Relaxed structures: Rh(001) on BeAl2O4(100) (olivine structure)

The metal film is strained to fit the substrate, and the learned potential PET-MAD placed it. DFT then relaxed the substrate's upper half and the film's two nearest planes, with the rest of the film rigid.

The substrate's slab alone (24 Al, 12 Be and 48 O atoms), relaxed in r2SCAN+rVV10:
84
Lattice="-5.464 0 0 0 -13.2464 0 0 0 26.7121" pbc="T T F"
O -2.651 -9.916 5.5
O -0.084 -9.916 5.5
Al -4.099 -9.101 5.519
O -2.651 -5.5 5.5
O -0.084 -5.501 5.5
Al -4.099 -4.686 5.519
O -2.651 -1.085 5.5
O -0.084 -1.085 5.5
Al -4.099 -0.271 5.519
Be -1.367 -9.162 6.069
Be -1.367 -4.747 6.069
Be -1.367 -0.331 6.069
O -1.367 -12.077 6.333
O -1.367 -7.661 6.333
O -1.367 -3.246 6.333
O -4.099 -12.097 6.449
O -4.099 -7.681 6.449
O -4.099 -3.266 6.449
Al -2.664 -11.068 7.04
Al -0.07 -11.068 7.04
Al -2.664 -6.652 7.04
Al -0.07 -6.652 7.04
Al -2.664 -2.237 7.04
Al -0.07 -2.237 7.04
O -1.367 -9.924 7.7
O -1.367 -5.509 7.7
O -1.367 -1.093 7.7
O -4.099 -10.069 7.851
O -4.099 -5.653 7.851
O -4.099 -1.238 7.851
Be -4.099 -12.945 8.078
Be -4.099 -8.529 8.078
Be -4.099 -4.114 8.078
O -5.369 -12.158 8.639
O -2.829 -12.158 8.639
O -5.369 -7.742 8.639
O -2.829 -7.742 8.639
O -5.369 -3.327 8.639
O -2.829 -3.327 8.639
Al -1.366 -13.223 9.202
Al -1.366 -8.807 9.202
Al -1.366 -4.392 9.202
Al -4.099 -11.02 9.655
Al -4.099 -6.605 9.655
Al -4.099 -2.189 9.655
O -2.637 -9.952 10.2
O -0.097 -9.952 10.2
O -2.637 -5.536 10.2
O -0.097 -5.537 10.2
O -2.637 -1.121 10.2
O -0.097 -1.121 10.2
Be -1.367 -10.739 10.757
Be -1.367 -6.324 10.757
Be -1.367 -1.909 10.757
O -1.367 -12.278 10.988
O -1.367 -7.863 10.988
O -1.367 -3.447 10.988
O -4.099 -12.137 11.142
O -4.099 -7.722 11.142
O -4.099 -3.306 11.142
Al -5.397 -8.864 11.8
Al -2.801 -8.864 11.8
Al -5.397 -4.448 11.8
Al -2.801 -4.448 11.8
Al -5.397 -0.033 11.8
Al -2.801 -0.033 11.8
O -1.367 -9.891 12.392
O -1.367 -5.476 12.392
O -1.367 -1.06 12.392
O -4.099 -9.873 12.506
O -4.099 -5.458 12.506
O -4.099 -1.042 12.506
Be -4.099 -11.373 12.776
Be -4.099 -6.958 12.776
Be -4.099 -2.542 12.776
O -5.383 -12.127 13.341
O -2.815 -12.127 13.341
Al -1.367 -11.313 13.319
O -5.383 -7.712 13.341
O -2.815 -7.712 13.341
Al -1.367 -6.898 13.319
O -5.383 -3.296 13.341
O -2.815 -3.297 13.341
Al -1.367 -2.482 13.319

The strained film alone (40 Rh atoms), relaxed in r2SCAN+rVV10:
40
Lattice="-5.464 0 0 0 -13.2464 0 0 0 26.7121" pbc="T T F"
Rh -4.078 -11.669 15.667
Rh -1.346 -11.669 15.667
Rh -4.078 -9.02 15.667
Rh -1.346 -9.02 15.667
Rh -4.078 -6.371 15.667
Rh -1.346 -6.371 15.667
Rh -4.078 -3.721 15.667
Rh -1.346 -3.721 15.667
Rh -4.078 -1.072 15.667
Rh -1.346 -1.072 15.667
Rh -5.448 -12.993 17.483
Rh -2.716 -12.993 17.483
Rh -5.448 -10.344 17.483
Rh -2.716 -10.344 17.483
Rh -5.448 -7.694 17.483
Rh -2.716 -7.694 17.483
Rh -5.448 -5.045 17.483
Rh -2.716 -5.045 17.483
Rh -5.448 -2.396 17.483
Rh -2.716 -2.396 17.483
Rh -4.083 -11.668 19.369
Rh -1.351 -11.668 19.369
Rh -4.083 -9.019 19.369
Rh -1.351 -9.019 19.369
Rh -4.083 -6.369 19.369
Rh -1.351 -6.369 19.369
Rh -4.083 -3.72 19.369
Rh -1.351 -3.72 19.369
Rh -4.083 -1.071 19.369
Rh -1.351 -1.071 19.369
Rh -5.449 -12.993 21.263
Rh -2.717 -12.993 21.263
Rh -5.449 -10.343 21.263
Rh -2.717 -10.343 21.263
Rh -5.449 -7.694 21.263
Rh -2.717 -7.694 21.263
Rh -5.449 -5.045 21.263
Rh -2.717 -5.045 21.263
Rh -5.449 -2.395 21.263
Rh -2.717 -2.395 21.263
